Relaxed surfaces of MnCu3Pt4 (R-3m)

Miller indices refer to the conventional cell with roughly a = 5.4 Å, c = 13.0 Å. A slab's termination, or an adsorbate's site, needn't be the most stable one. Unless it was free, the lattice is the bulk crystal's, which may come from another functional.

A (0001) slab (6 Cu, 2 Mn and 8 Pt atoms, net moment 0.1 μB), relaxed in RPBE with the first 8 atoms held:
16
Lattice="5.568 0 0 -2.784 4.822 0 0 0 20.8146" pbc="T T F"
Pt 0 1.607 5.952
Pt 2.784 1.607 5.959
Pt -1.392 4.018 5.952
Pt 1.392 4.018 5.952
Mn 0 0 8.068
Cu 2.784 0 8.068
Cu -1.392 2.411 8.068
Cu 1.392 2.411 8.068
Pt 0 3.215 10.246
Pt 1.398 0.807 10.261
Pt 4.17 0.807 10.261
Pt 2.784 3.208 10.261
Cu 0 1.615 12.409
Cu -1.385 4.014 12.409
Cu 1.385 4.014 12.409
Mn 2.784 1.607 12.478

A (0001) slab with F added as an adsorbate (6 Cu, 1 F, 2 Mn and 8 Pt atoms, net moment 0.3 μB), relaxed in RPBE with the first 8 atoms held:
17
Lattice="5.568 0 0 -2.784 4.822 0 0 0 20.8146" pbc="T T F"
Pt 0 1.607 5.952
Pt 2.784 1.607 5.959
Pt -1.392 4.018 5.952
Pt 1.392 4.018 5.952
Mn 0 0 8.068
Cu 2.784 0 8.068
Cu -1.392 2.411 8.068
Cu 1.392 2.411 8.068
Pt 0 3.215 10.225
Pt 1.399 0.808 10.265
Pt 4.169 0.808 10.265
Pt 2.784 3.206 10.265
Cu 0 1.633 12.372
Cu -1.37 4.005 12.372
Cu 1.37 4.005 12.372
Mn 2.784 1.607 12.555
F 2.784 1.607 14.361

A (0001) slab with F added as an adsorbate (6 Cu, 1 F, 2 Mn and 8 Pt atoms, net moment 0.1 μB), relaxed in RPBE with the first 8 atoms held:
17
Lattice="5.568 0 0 -2.784 4.822 0 0 0 20.8146" pbc="T T F"
Pt 0 1.607 5.952
Pt 2.784 1.607 5.959
Pt -1.392 4.018 5.952
Pt 1.392 4.018 5.952
Mn 0 0 8.068
Cu 2.784 0 8.068
Cu -1.392 2.411 8.068
Cu 1.392 2.411 8.068
Pt 4.158 0.809 10.248
Pt -0.005 3.212 10.244
Pt 2.78 3.196 10.248
Pt 1.389 0.802 10.265
Cu 1.4 4.023 12.343
Cu -0.109 1.632 12.41
Cu -1.425 3.912 12.41
Mn 2.766 1.597 12.523
F 1.53 0.884 13.871
